Relaxed structures: Fm-3m KH(100) on I-42d CuInSe2(110)

6 cells of KH(100) on 2 of CuInSe2(110), with [011] along [1-10]; the film is strained by +2.9% and −2.6% in the plane and +0.1% along its normal. The learned potential PET-MAD placed the film on the substrate, for up to three pairs of terminations. DFT then relaxed up to 6 Å on each side of the interface, with the rest of the substrate held and the rest of the film rigid, and the same atoms of each slab alone.

The interface (22 Cu, 42 H, 22 In, 42 K and 44 Se atoms), relaxed in r2SCAN+rVV10:
172
Lattice="4.7131 6.689 0 -9.4933 6.689 0 0 0 53.76" pbc="T T F"
Se -6.941 7.616 6.547
Se 0.162 7.616 6.547
Se -2.388 4.078 6.714
Se -4.778 10.767 6.714
In -9.012 6.515 7.418
In -1.908 6.515 7.418
Cu -6.826 9.763 7.435
Cu 0.277 9.763 7.435
Cu -6.184 6.815 8.656
Cu 0.919 6.815 8.656
Se -5.91 4.343 8.759
Se 1.193 4.343 8.759
In -1.187 3.265 8.86
In -3.577 9.954 8.86
Se -3.761 7.378 8.991
Se 3.342 7.378 8.991
Se -7.209 7.451 10.759
Se -0.106 7.451 10.759
In -4.744 3.377 10.883
In 2.359 3.377 10.883
Cu -2.399 6.683 10.866
Cu 4.705 6.683 10.866
Se -2.302 4.273 11.017
Se -4.692 10.962 11.017
Se -1.115 0.937 12.807
Se -3.506 7.626 12.807
Cu -1.195 3.345 12.931
In -5.942 6.689 12.931
In 1.161 6.689 12.931
Cu -3.585 10.034 12.931
Se 1.099 4.08 13.055
Se -1.291 10.769 13.055
Se -2.453 4.08 14.853
Se -4.843 10.769 14.853
In 0 0 14.977
Cu -4.747 3.344 14.977
Cu 2.357 3.344 14.977
In -2.39 6.689 14.977
Se -7.057 7.626 15.1
Se 0.046 7.626 15.1
Se -5.862 4.282 16.899
Se 1.241 4.282 16.899
In -1.195 3.345 17.022
Cu -5.942 6.689 17.022
Cu 1.161 6.689 17.022
In -3.585 10.034 17.022
Se -3.648 7.424 17.146
Se 3.455 7.424 17.146
Se -7.199 7.424 18.944
Se -0.096 7.424 18.944
Cu 0 0 19.068
In -4.747 3.344 19.068
In 2.357 3.344 19.068
Cu -2.39 6.689 19.068
Se -2.31 4.282 19.192
Se -4.701 10.971 19.192
Se -1.115 0.937 20.99
Se -3.506 7.626 20.99
Cu -1.195 3.345 21.114
In -5.942 6.689 21.114
In 1.161 6.689 21.114
Cu -3.585 10.034 21.114
Se 1.099 4.08 21.237
Se -1.291 10.769 21.237
Se -2.455 4.068 23.027
Se -4.858 10.774 23.008
Cu -0.02 9.991 23.136
In -0.003 0.003 23.157
Cu 2.353 3.345 23.159
In -2.388 6.677 23.152
Se -7.064 7.636 23.278
Se 0.052 7.598 23.304
Se -5.873 4.311 25.011
Se 1.266 4.271 25.1
In -1.154 3.321 25.166
In -3.585 10.037 25.154
Cu -6.062 6.704 25.26
Cu 1.051 6.666 25.311
Se -3.701 7.43 25.306
Se 3.404 7.403 25.32
Cu -9.066 6.529 26.635
Cu -1.929 6.637 26.629
In -4.69 3.396 27.113
In -7.143 9.918 27.236
Se -2.231 4.359 27.298
Se -7.012 7.351 27.342
Se 0.095 7.53 27.327
Se -4.697 10.947 27.33
H -5.401 3.824 28.709
H 1.549 3.819 28.767
K -3.038 8.942 29.472
K -5.342 6.008 30.023
K 0.105 5.95 29.988
K -2.641 2.979 30.158
K -8.454 7.602 30.197
K -5.739 11.22 30.41
H -2.575 5.917 30.451
H 2.92 7.161 30.511
H -5.699 8.569 30.561
H -3.105 11.63 30.609
H -2.13 3.211 33.024
H 0.24 6.526 33.021
K -2.555 6.065 33.092
H -8.454 7.769 33.136
H -5.233 5.425 33.185
K 3 7.133 33.17
K -5.596 8.281 33.163
H -6.142 11.075 33.204
K -3.252 11.59 33.198
K 0.654 3.772 33.307
H -2.842 8.822 33.282
K -0.217 9.361 33.26
K -2.098 3.234 35.994
H 0.663 3.792 35.994
K -5.262 5.464 35.994
H -2.502 6.021 35.994
K 0.259 6.579 35.994
H 3.02 7.136 35.994
K -8.426 7.694 35.994
H -5.666 8.251 35.994
K -2.905 8.809 35.994
H -0.145 9.366 35.994
K -6.07 11.038 35.994
H -3.309 11.596 35.994
H -2.098 3.234 38.807
K 0.663 3.792 38.807
H -5.262 5.464 38.807
K -2.502 6.021 38.807
H 0.259 6.579 38.807
K 3.02 7.136 38.807
H -8.426 7.694 38.807
K -5.666 8.251 38.807
H -2.905 8.809 38.807
K -0.145 9.366 38.807
H -6.07 11.038 38.807
K -3.309 11.596 38.807
K -2.098 3.234 41.621
H 0.663 3.792 41.621
K -5.262 5.464 41.621
H -2.502 6.021 41.621
K 0.259 6.579 41.621
H 3.02 7.136 41.621
K -8.426 7.694 41.621
H -5.666 8.251 41.621
K -2.905 8.809 41.621
H -0.145 9.366 41.621
K -6.07 11.038 41.621
H -3.309 11.596 41.621
H -2.1 3.237 44.431
K 0.672 3.799 44.427
H -5.264 5.467 44.431
K -2.492 6.029 44.427
H 0.257 6.582 44.431
K 3.028 7.144 44.427
H -8.429 7.697 44.431
K -5.657 8.259 44.427
H -2.908 8.811 44.431
K -0.136 9.374 44.427
H -6.072 11.041 44.431
K -3.3 11.603 44.427
K -2.1 3.234 47.239
H 0.656 3.787 47.193
K -5.264 5.463 47.239
H -2.509 6.017 47.193
K 0.257 6.578 47.239
H 3.012 7.132 47.193
K -8.429 7.693 47.239
H -5.673 8.247 47.193
K -2.908 8.808 47.239
H -0.152 9.362 47.193
K -6.072 11.038 47.239
H -3.317 11.591 47.193

The strained slab of Fm-3m KH(100) alone (42 H and 42 K atoms), relaxed in r2SCAN+rVV10:
84
Lattice="4.7131 6.689 0 -9.4933 6.689 0 0 0 30.24" pbc="T T F"
K -2.079 3.227 6.692
H 0.677 3.775 6.742
K -5.241 5.456 6.702
H -2.479 6.014 6.742
K 0.279 6.569 6.697
H 3.034 7.121 6.735
K -8.406 7.684 6.7
H -5.647 8.239 6.74
K -2.885 8.8 6.695
H -0.125 9.361 6.744
K -6.052 11.026 6.691
H -3.295 11.579 6.745
H -2.09 3.229 9.505
K 0.68 3.792 9.517
H -5.251 5.468 9.509
K -2.484 6.017 9.517
H 0.27 6.575 9.507
K 3.038 7.13 9.512
H -8.413 7.692 9.508
K -5.646 8.247 9.516
H -2.892 8.805 9.509
K -0.128 9.364 9.515
H -6.061 11.041 9.509
K -3.299 11.589 9.521
K -2.076 3.222 12.304
H 0.684 3.779 12.304
K -5.241 5.452 12.304
H -2.48 6.009 12.304
K 0.28 6.566 12.304
H 3.041 7.124 12.304
K -8.405 7.681 12.304
H -5.644 8.239 12.304
K -2.884 8.796 12.304
H -0.123 9.354 12.304
K -6.048 11.026 12.304
H -3.288 11.583 12.304
H -2.076 3.222 15.118
K 0.684 3.779 15.118
H -5.241 5.452 15.118
K -2.48 6.009 15.118
H 0.28 6.566 15.118
K 3.041 7.124 15.118
H -8.405 7.681 15.118
K -5.644 8.239 15.118
H -2.884 8.796 15.118
K -0.123 9.354 15.118
H -6.048 11.026 15.118
K -3.288 11.583 15.118
K -2.076 3.222 17.931
H 0.684 3.779 17.931
K -5.241 5.452 17.931
H -2.48 6.009 17.931
K 0.28 6.566 17.931
H 3.041 7.124 17.931
K -8.405 7.681 17.931
H -5.644 8.239 17.931
K -2.884 8.796 17.931
H -0.123 9.354 17.931
K -6.048 11.026 17.931
H -3.288 11.583 17.931
H -2.079 3.225 20.741
K 0.693 3.787 20.737
H -5.243 5.455 20.741
K -2.471 6.017 20.737
H 0.278 6.569 20.741
K 3.05 7.132 20.737
H -8.407 7.684 20.741
K -5.636 8.246 20.737
H -2.886 8.799 20.741
K -0.115 9.361 20.737
H -6.051 11.029 20.741
K -3.279 11.591 20.737
K -2.078 3.221 23.549
H 0.677 3.775 23.503
K -5.243 5.451 23.549
H -2.487 6.005 23.503
K 0.278 6.566 23.549
H 3.034 7.12 23.503
K -8.407 7.681 23.549
H -5.652 8.235 23.503
K -2.886 8.796 23.549
H -0.131 9.349 23.503
K -6.051 11.025 23.549
H -3.295 11.579 23.503
